Relaxed structures from a DFT study of NCO adsorbed on Cu(111)

They can include metastable forms and reference structures, such as a clean host or a free molecule. Learned potentials proposed many of the starting structures, and made any amorphous part.

A slab (CCu64NO), relaxed in rev-vdW-DF2 with the first 32 atoms held:
67
Lattice="10.2041 0 0 -5.102 8.837 0 0 0 22.5" pbc="T T F"
Cu 1.276 0.736 6
Cu 3.826 0.736 6
Cu 6.378 0.736 6
Cu 8.929 0.736 6
Cu 0 2.946 6
Cu 2.551 2.946 6
Cu 5.102 2.946 6
Cu 7.653 2.946 6
Cu -1.276 5.155 6
Cu 1.275 5.155 6
Cu 3.826 5.155 6
Cu 6.378 5.155 6
Cu -2.551 7.364 6
Cu 0 7.364 6
Cu 2.551 7.364 6
Cu 5.102 7.364 6
Cu 0 0 8.083
Cu 2.551 0 8.083
Cu 5.102 0 8.083
Cu 7.653 0 8.083
Cu -1.276 2.209 8.083
Cu 1.275 2.209 8.083
Cu 3.826 2.209 8.083
Cu 6.378 2.209 8.083
Cu -2.551 4.418 8.083
Cu 0 4.418 8.083
Cu 2.551 4.418 8.083
Cu 5.102 4.418 8.083
Cu -3.827 6.628 8.083
Cu -1.276 6.628 8.083
Cu 1.276 6.628 8.083
Cu 3.826 6.628 8.083
Cu -0.032 1.486 10.136
Cu 2.521 1.486 10.141
Cu 5.079 1.488 10.145
Cu 7.63 1.486 10.135
Cu 1.246 3.694 10.141
Cu 6.352 3.695 10.145
Cu 2.526 5.911 10.141
Cu 5.075 5.91 10.141
Cu 3.799 8.122 10.136
Cu -1.306 3.721 10.175
Cu 3.798 3.698 10.151
Cu -2.571 5.911 10.163
Cu -0.034 5.911 10.16
Cu -3.835 8.105 10.174
Cu -1.302 8.108 10.162
Cu 1.227 8.107 10.175
Cu 1.231 0.771 12.204
Cu 3.794 0.798 12.176
Cu 6.355 0.772 12.201
Cu 8.894 0.756 12.207
Cu -0.025 2.95 12.201
Cu 7.611 2.948 12.201
Cu 2.517 2.964 12.213
Cu 5.066 2.966 12.215
Cu 1.281 5.152 12.174
Cu 3.794 5.175 12.213
Cu 6.308 5.152 12.177
Cu 2.535 7.383 12.201
Cu 5.05 7.385 12.204
Cu -1.313 5.111 12.263
Cu -2.638 7.415 12.265
Cu 0.02 7.419 12.263
N -1.301 6.642 13.619
C -1.308 6.646 14.846
O -1.315 6.651 16.02

A slab (CCu64NO), relaxed in rev-vdW-DF2 with the first 32 atoms held:
67
Lattice="10.2041 0 0 -5.102 8.837 0 0 0 22.5" pbc="T T F"
Cu 1.276 0.736 6
Cu 3.826 0.736 6
Cu 6.378 0.736 6
Cu 8.929 0.736 6
Cu 0 2.946 6
Cu 2.551 2.946 6
Cu 5.102 2.946 6
Cu 7.653 2.946 6
Cu -1.276 5.155 6
Cu 1.275 5.155 6
Cu 3.826 5.155 6
Cu 6.378 5.155 6
Cu -2.551 7.364 6
Cu 0 7.364 6
Cu 2.551 7.364 6
Cu 5.102 7.364 6
Cu 0 0 8.083
Cu 2.551 0 8.083
Cu 5.102 0 8.083
Cu 7.653 0 8.083
Cu -1.276 2.209 8.083
Cu 1.275 2.209 8.083
Cu 3.826 2.209 8.083
Cu 6.378 2.209 8.083
Cu -2.551 4.418 8.083
Cu 0 4.418 8.083
Cu 2.551 4.418 8.083
Cu 5.102 4.418 8.083
Cu -3.827 6.628 8.083
Cu -1.276 6.628 8.083
Cu 1.276 6.628 8.083
Cu 3.826 6.628 8.083
Cu -0.028 1.489 10.139
Cu 2.521 1.489 10.135
Cu 5.071 1.488 10.139
Cu 7.624 1.492 10.147
Cu -1.306 3.697 10.147
Cu 6.351 3.697 10.148
Cu -2.58 5.91 10.139
Cu -3.856 8.118 10.135
Cu -1.306 8.118 10.138
Cu 1.247 3.713 10.166
Cu 3.795 3.714 10.165
Cu -0.013 5.901 10.165
Cu 2.522 5.908 10.159
Cu 5.058 5.902 10.165
Cu 1.26 8.107 10.165
Cu 3.785 8.11 10.166
Cu 1.24 0.757 12.206
Cu 3.79 0.758 12.205
Cu 6.336 0.769 12.202
Cu 8.896 0.772 12.201
Cu 2.513 2.923 12.182
Cu -0.048 2.955 12.201
Cu 5.076 2.955 12.204
Cu 7.617 2.966 12.214
Cu -1.326 5.174 12.202
Cu 6.355 5.172 12.204
Cu -2.588 7.384 12.205
Cu -0.074 7.406 12.183
Cu 5.103 7.407 12.182
Cu 1.201 5.145 12.265
Cu 3.827 5.154 12.262
Cu 2.521 7.432 12.267
N 2.506 5.915 13.647
C 2.494 5.913 14.873
O 2.484 5.911 16.049
